Relaxed surfaces of SiCu4 (Cmcm)

Miller indices refer to the conventional cell with roughly a = 7.6 Å, b = 4.4 Å, c = 20.7 Å. A slab's termination, or an adsorbate's site, needn't be the most stable one. Unless it was free, the lattice is the bulk crystal's, which may come from another functional.

A (001) slab (24 Cu and 6 Si atoms), relaxed in r2SCAN:
30
Lattice="4.3983 0 0 -2.1723 3.8245 0 0 0 32.734" pbc="T T F"
Cu 2.617 1.971 7.038
Cu 0.421 3.249 7.038
Si 0.41 0.705 7.068
Cu 1.843 0.704 9.13
Cu -0.298 1.95 9.13
Cu 1.91 3.282 9.117
Si 0.4 0.687 11.2
Cu 2.611 1.971 11.184
Cu 0.424 3.244 11.184
Cu 1.857 0.703 13.25
Cu -0.306 1.962 13.25
Cu 1.903 3.269 13.256
Si 0.398 0.683 15.237
Cu 2.597 1.98 15.35
Cu 0.439 3.236 15.35
Cu 1.787 0.589 17.384
Cu -0.371 1.844 17.384
Si 1.828 3.141 17.497
Cu 0.323 0.555 19.478
Cu 2.532 1.863 19.484
Cu 0.369 3.121 19.484
Si 1.826 3.138 21.534
Cu 1.802 0.58 21.55
Cu -0.385 1.853 21.55
Cu 0.316 0.542 23.617
Cu 2.524 1.874 23.604
Cu 0.383 3.121 23.604
Cu 1.805 0.575 25.696
Cu -0.391 1.854 25.696
Si 1.816 3.12 25.666

A (001) slab with H added as an adsorbate (72 Cu, 1 H and 18 Si atoms), relaxed in r2SCAN with the first 45 atoms held:
91
Lattice="-6.5706 3.8245 0 -0.0537 -7.6489 0 0 0 32.734" pbc="T T F"
Cu -1.835 -5.678 5.788
Cu -4.031 -4.4 5.788
Si -6.214 -3.12 5.818
Si -1.816 -3.12 5.818
Cu -4.007 -1.854 5.788
Cu -6.204 -0.575 5.788
Cu -1.805 -0.575 5.788
Si -3.988 0.705 5.818
Cu -6.179 1.971 5.788
Cu -0.352 -5.699 7.88
Cu -2.542 -4.367 7.867
Cu -4.781 -3.121 7.88
Cu -0.383 -3.121 7.88
Cu -2.524 -1.874 7.88
Cu -4.714 -0.542 7.867
Cu -0.316 -0.542 7.867
Cu -2.555 0.704 7.88
Cu -4.697 1.95 7.88
Cu -1.841 -5.678 9.934
Cu -4.028 -4.405 9.934
Si -6.225 -3.138 9.95
Si -1.826 -3.138 9.95
Cu -4.013 -1.853 9.934
Cu -6.2 -0.58 9.934
Cu -1.802 -0.58 9.934
Si -3.999 0.687 9.95
Cu -6.185 1.971 9.934
Cu -0.359 -5.687 12
Cu -2.549 -4.38 12.006
Cu -4.768 -3.121 12
Cu -0.369 -3.121 12
Cu -2.532 -1.863 12
Cu -4.722 -0.555 12.006
Cu -0.323 -0.555 12.006
Cu -2.542 0.703 12
Cu -4.704 1.962 12
Si -6.227 -3.141 13.987
Si -1.828 -3.141 13.987
Si -4.001 0.683 13.987
Cu -1.855 -5.669 14.1
Cu -4.013 -4.413 14.1
Cu -4.028 -1.844 14.1
Cu -6.185 -0.589 14.1
Cu -1.787 -0.589 14.1
Cu -6.2 1.98 14.1
Cu -0.429 -5.815 16.136
Cu -4.844 -3.245 16.136
Cu -0.446 -3.245 16.134
Cu -2.601 -1.991 16.134
Cu -2.618 0.58 16.138
Cu -4.773 1.834 16.138
Si -2.625 -4.51 16.245
Si -0.401 -0.688 16.248
Si -4.797 -0.685 16.251
Cu -1.93 -5.801 18.233
Cu -4.091 -4.543 18.233
Cu -6.311 -3.286 18.226
Cu -1.911 -3.284 18.227
Cu -4.102 -1.975 18.234
Cu -6.262 -0.717 18.234
Cu -1.864 -0.72 18.232
Cu -4.084 0.539 18.234
Cu -6.276 1.848 18.232
Cu -0.446 -5.805 20.291
Si -2.634 -4.525 20.251
Cu -4.827 -3.255 20.291
Cu -0.431 -3.258 20.301
Cu -2.62 -1.984 20.301
Si -4.806 -0.7 20.281
Si -0.407 -0.699 20.266
Cu -2.605 0.561 20.3
Cu -4.796 1.836 20.3
Cu -1.935 -5.802 22.339
Cu -4.089 -4.548 22.339
Cu -6.328 -3.315 22.318
Cu -1.932 -3.319 22.349
Cu -4.111 -1.975 22.356
Cu -6.258 -0.725 22.356
Cu -1.862 -0.736 22.362
Cu -4.097 0.518 22.353
Cu -6.291 1.842 22.362
Cu -0.46 -5.848 24.414
Si -2.705 -4.648 24.391
Cu -4.858 -3.288 24.414
Si -4.823 -0.729 24.407
Si -0.414 -0.712 24.396
Cu -0.425 -3.275 24.481
Cu -2.637 -1.987 24.481
Cu -2.616 0.528 24.468
Cu -4.82 1.811 24.468
H -1.975 -3.393 25.331

A (001) slab with H added as an adsorbate (72 Cu, 1 H and 18 Si atoms), relaxed in r2SCAN with the first 45 atoms held:
91
Lattice="-6.5706 3.8245 0 -0.0537 -7.6489 0 0 0 32.734" pbc="T T F"
Cu -1.835 -5.678 5.788
Cu -4.031 -4.4 5.788
Si -6.214 -3.12 5.818
Si -1.816 -3.12 5.818
Cu -4.007 -1.854 5.788
Cu -6.204 -0.575 5.788
Cu -1.805 -0.575 5.788
Si -3.988 0.705 5.818
Cu -6.179 1.971 5.788
Cu -0.352 -5.699 7.88
Cu -2.542 -4.367 7.867
Cu -4.781 -3.121 7.88
Cu -0.383 -3.121 7.88
Cu -2.524 -1.874 7.88
Cu -4.714 -0.542 7.867
Cu -0.316 -0.542 7.867
Cu -2.555 0.704 7.88
Cu -4.697 1.95 7.88
Cu -1.841 -5.678 9.934
Cu -4.028 -4.405 9.934
Si -6.225 -3.138 9.95
Si -1.826 -3.138 9.95
Cu -4.013 -1.853 9.934
Cu -6.2 -0.58 9.934
Cu -1.802 -0.58 9.934
Si -3.999 0.687 9.95
Cu -6.185 1.971 9.934
Cu -0.359 -5.687 12
Cu -2.549 -4.38 12.006
Cu -4.768 -3.121 12
Cu -0.369 -3.121 12
Cu -2.532 -1.863 12
Cu -4.722 -0.555 12.006
Cu -0.323 -0.555 12.006
Cu -2.542 0.703 12
Cu -4.704 1.962 12
Si -6.227 -3.141 13.987
Si -1.828 -3.141 13.987
Si -4.001 0.683 13.987
Cu -1.855 -5.669 14.1
Cu -4.013 -4.413 14.1
Cu -4.028 -1.844 14.1
Cu -6.185 -0.589 14.1
Cu -1.787 -0.589 14.1
Cu -6.2 1.98 14.1
Cu -0.433 -5.817 16.134
Cu -4.85 -3.252 16.129
Cu -0.451 -3.25 16.132
Cu -2.605 -1.993 16.134
Cu -2.622 0.574 16.135
Cu -4.778 1.832 16.13
Si -2.635 -4.514 16.244
Si -4.806 -0.689 16.242
Si -0.405 -0.69 16.239
Cu -1.94 -5.804 18.223
Cu -4.102 -4.548 18.236
Cu -6.322 -3.289 18.217
Cu -1.923 -3.29 18.218
Cu -4.121 -1.982 18.22
Cu -6.273 -0.723 18.236
Cu -1.873 -0.723 18.231
Cu -4.101 0.537 18.215
Cu -6.286 1.842 18.222
Cu -0.456 -5.82 20.289
Si -2.644 -4.521 20.255
Cu -4.846 -3.253 20.298
Cu -0.444 -3.243 20.288
Cu -2.644 -1.992 20.274
Si -4.81 -0.692 20.266
Si -0.409 -0.694 20.251
Cu -2.628 0.576 20.273
Cu -4.805 1.838 20.299
Cu -1.953 -5.783 22.307
Cu -4.096 -4.541 22.346
Cu -1.937 -3.298 22.323
Cu -6.26 -0.716 22.312
Cu -1.889 -0.716 22.288
Cu -6.332 -3.304 22.368
Cu -4.124 -1.965 22.353
Cu -4.105 0.533 22.371
Cu -6.295 1.872 22.354
Cu -0.47 -5.797 24.407
Si -2.626 -4.549 24.374
Cu -0.45 -3.283 24.406
Cu -2.635 -1.984 24.434
Si -4.831 -0.723 24.403
Si -0.493 -0.724 24.377
Cu -2.608 0.557 24.437
Cu -4.811 -3.258 24.484
Cu -4.787 1.827 24.484
H -5.64 3.106 25.353

A (001) slab with H added as an adsorbate (72 Cu, 1 H and 18 Si atoms), relaxed in r2SCAN with the first 45 atoms held:
91
Lattice="-6.5706 3.8245 0 -0.0537 -7.6489 0 0 0 32.734" pbc="T T F"
Cu -1.835 -5.678 5.788
Cu -4.031 -4.4 5.788
Si -6.214 -3.12 5.818
Si -1.816 -3.12 5.818
Cu -4.007 -1.854 5.788
Cu -6.204 -0.575 5.788
Cu -1.805 -0.575 5.788
Si -3.988 0.705 5.818
Cu -6.179 1.971 5.788
Cu -0.352 -5.699 7.88
Cu -2.542 -4.367 7.867
Cu -4.781 -3.121 7.88
Cu -0.383 -3.121 7.88
Cu -2.524 -1.874 7.88
Cu -4.714 -0.542 7.867
Cu -0.316 -0.542 7.867
Cu -2.555 0.704 7.88
Cu -4.697 1.95 7.88
Cu -1.841 -5.678 9.934
Cu -4.028 -4.405 9.934
Si -6.225 -3.138 9.95
Si -1.826 -3.138 9.95
Cu -4.013 -1.853 9.934
Cu -6.2 -0.58 9.934
Cu -1.802 -0.58 9.934
Si -3.999 0.687 9.95
Cu -6.185 1.971 9.934
Cu -0.359 -5.687 12
Cu -2.549 -4.38 12.006
Cu -4.768 -3.121 12
Cu -0.369 -3.121 12
Cu -2.532 -1.863 12
Cu -4.722 -0.555 12.006
Cu -0.323 -0.555 12.006
Cu -2.542 0.703 12
Cu -4.704 1.962 12
Si -6.227 -3.141 13.987
Si -1.828 -3.141 13.987
Si -4.001 0.683 13.987
Cu -1.855 -5.669 14.1
Cu -4.013 -4.413 14.1
Cu -4.028 -1.844 14.1
Cu -6.185 -0.589 14.1
Cu -1.787 -0.589 14.1
Cu -6.2 1.98 14.1
Cu -0.423 -5.807 16.133
Cu -4.84 -3.236 16.133
Cu -0.441 -3.237 16.134
Cu -2.596 -1.983 16.135
Cu -2.614 0.587 16.136
Cu -4.769 1.841 16.136
Si -2.618 -4.499 16.244
Si -4.792 -0.678 16.241
Si -0.392 -0.674 16.245
Cu -1.916 -5.782 18.225
Cu -4.08 -4.522 18.225
Cu -6.3 -3.268 18.234
Cu -1.902 -3.269 18.233
Cu -4.091 -1.962 18.227
Cu -6.255 -0.702 18.227
Cu -1.855 -0.705 18.227
Cu -4.075 0.554 18.23
Cu -6.266 1.863 18.227
Cu -0.431 -5.78 20.307
Si -2.616 -4.498 20.273
Cu -4.811 -3.231 20.307
Cu -0.409 -3.238 20.298
Cu -2.612 -1.956 20.297
Si -4.792 -0.678 20.261
Si -0.388 -0.669 20.262
Cu -2.577 0.599 20.281
Cu -4.775 1.878 20.28
Cu -1.902 -3.27 22.338
Cu -1.827 -0.685 22.319
Cu -4.058 0.582 22.311
Cu -6.261 1.897 22.319
Cu -1.913 -5.761 22.367
Cu -4.061 -4.511 22.365
Cu -6.294 -3.26 22.374
Cu -4.096 -1.929 22.368
Cu -6.223 -0.69 22.368
Si -2.625 -4.516 24.418
Cu -0.425 -3.22 24.417
Cu -2.591 -1.961 24.418
Si -0.417 -0.718 24.389
Si -4.767 -0.636 24.384
Cu -2.588 0.584 24.448
Cu -4.782 1.859 24.448
Cu -0.459 -5.796 24.497
Cu -4.812 -3.268 24.492
H -5.487 -1.848 25.369
